Relaxed surfaces of LiNb14O15 (Pmmm)

Miller indices refer to the conventional cell with roughly a = 4.2 Å, b = 4.2 Å, c = 21.1 Å. A slab's termination, or an adsorbate's site, needn't be the most stable one. Unless it was free, the lattice is the bulk crystal's, which may come from another functional.

A (001) slab (1 Li, 14 Nb and 15 O atoms), relaxed in RPBE with the first 18 atoms held:
30
Lattice="4.2098 0 0 0 4.2592 0 0 0 33.9796" pbc="T T F"
Nb 2.105 0 11.63
Nb 0 2.13 11.625
O 0 0 11.707
O 2.105 0 13.786
O 0 2.13 13.795
Nb 2.105 2.13 13.81
O 0 0 15.929
Nb 2.105 0 15.92
Nb 0 2.13 15.922
O 2.105 0 18.058
O 0 2.13 18.058
Nb 2.105 2.13 18.058
O 0 0 20.186
Nb 2.105 0 20.195
Nb 0 2.13 20.194
O 2.105 0 22.33
O 0 2.13 22.32
Nb 2.105 2.13 22.305
O 0 0 7.144
Nb 2.105 0 7.495
Li 0 2.13 7.501
O 2.105 0 9.512
O 0 2.13 9.549
Nb 2.105 2.13 9.506
O 0 0 24.396
Nb 2.105 0 24.532
Nb 0 2.13 24.522
Nb 2.105 2.13 26.462
O 2.105 0 26.566
O 0 2.13 26.568

A (001) slab with N added as an adsorbate (2 Li, 1 N, 28 Nb and 30 O atoms), relaxed in RPBE with the first 48 atoms held:
61
Lattice="4.2098 4.2592 0 -4.2098 4.2592 0 0 0 33.9796" pbc="T T F"
O 0 2.13 6.162
O -2.105 4.259 6.163
O 2.105 4.259 6.163
O 0 6.389 6.162
Nb -2.105 2.13 6.268
Nb 2.105 2.13 6.268
Nb 0 2.13 8.207
Nb -2.105 4.259 8.197
Nb 2.105 4.259 8.197
Nb 0 6.389 8.207
O 0 0 8.334
O 0 4.259 8.334
Nb -2.105 2.13 10.425
O 0 2.13 10.409
Nb 2.105 2.13 10.425
O -2.105 4.259 10.4
O 2.105 4.259 10.4
O 0 6.389 10.409
O 0 0 12.544
Nb 0 2.13 12.536
Nb -2.105 4.259 12.534
O 0 4.259 12.544
Nb 2.105 4.259 12.534
Nb 0 6.389 12.536
Nb -2.105 2.13 14.672
O 0 2.13 14.672
Nb 2.105 2.13 14.672
O -2.105 4.259 14.672
O 2.105 4.259 14.672
O 0 6.389 14.672
O 0 0 16.8
Nb 0 2.13 16.808
Nb -2.105 4.259 16.81
O 0 4.259 16.8
Nb 2.105 4.259 16.81
Nb 0 6.389 16.808
Nb -2.105 2.13 18.919
O 0 2.13 18.935
Nb 2.105 2.13 18.919
O -2.105 4.259 18.944
O 2.105 4.259 18.944
O 0 6.389 18.935
O 0 0 21.023
O 0 4.259 21.023
Nb 0 2.13 21.105
Nb -2.105 4.259 21.099
Nb 2.105 4.259 21.099
Nb 0 6.389 21.105
Nb -2.105 2.13 23.135
O -0.013 2.13 23.183
Nb 2.105 2.13 23.21
O 0.013 6.389 23.183
O -2.105 4.245 23.256
O 2.105 4.274 23.256
Li -0.064 2.13 25.349
Nb 2.106 4.112 25.265
Nb -2.104 4.407 25.265
Li 0.065 6.39 25.348
N 2.104 2.13 25.482
O -0.002 4.26 25.551
O 4.208 4.26 25.551

A (001) slab (2 Li, 28 Nb and 30 O atoms), relaxed in RPBE with the first 48 atoms held:
60
Lattice="4.2098 4.2592 0 -4.2098 4.2592 0 0 0 33.9796" pbc="T T F"
O 0 2.13 6.162
O -2.105 4.259 6.163
O 2.105 4.259 6.163
O 0 6.389 6.162
Nb -2.105 2.13 6.268
Nb 2.105 2.13 6.268
Nb 0 2.13 8.207
Nb -2.105 4.259 8.197
Nb 2.105 4.259 8.197
Nb 0 6.389 8.207
O 0 0 8.334
O 0 4.259 8.334
Nb -2.105 2.13 10.425
O 0 2.13 10.409
Nb 2.105 2.13 10.425
O -2.105 4.259 10.4
O 2.105 4.259 10.4
O 0 6.389 10.409
O 0 0 12.544
Nb 0 2.13 12.536
Nb -2.105 4.259 12.534
O 0 4.259 12.544
Nb 2.105 4.259 12.534
Nb 0 6.389 12.536
Nb -2.105 2.13 14.672
O 0 2.13 14.672
Nb 2.105 2.13 14.672
O -2.105 4.259 14.672
O 2.105 4.259 14.672
O 0 6.389 14.672
O 0 0 16.8
Nb 0 2.13 16.808
Nb -2.105 4.259 16.81
O 0 4.259 16.8
Nb 2.105 4.259 16.81
Nb 0 6.389 16.808
Nb -2.105 2.13 18.919
O 0 2.13 18.935
Nb 2.105 2.13 18.919
O -2.105 4.259 18.944
O 2.105 4.259 18.944
O 0 6.389 18.935
O 0 0 21.023
O 0 4.259 21.023
Nb 0 2.13 21.105
Nb -2.105 4.259 21.099
Nb 2.105 4.259 21.099
Nb 0 6.389 21.105
Nb -2.105 2.13 23.226
O 0 2.13 23.183
Nb 2.105 2.13 23.227
O -2.105 4.26 23.216
O 2.105 4.259 23.215
O 0 6.389 23.183
Li 0 2.13 25.225
Nb -2.103 4.26 25.229
Nb 2.107 4.26 25.229
Li 0.001 6.39 25.225
O -0.002 4.26 25.584
O 4.208 4.26 25.584
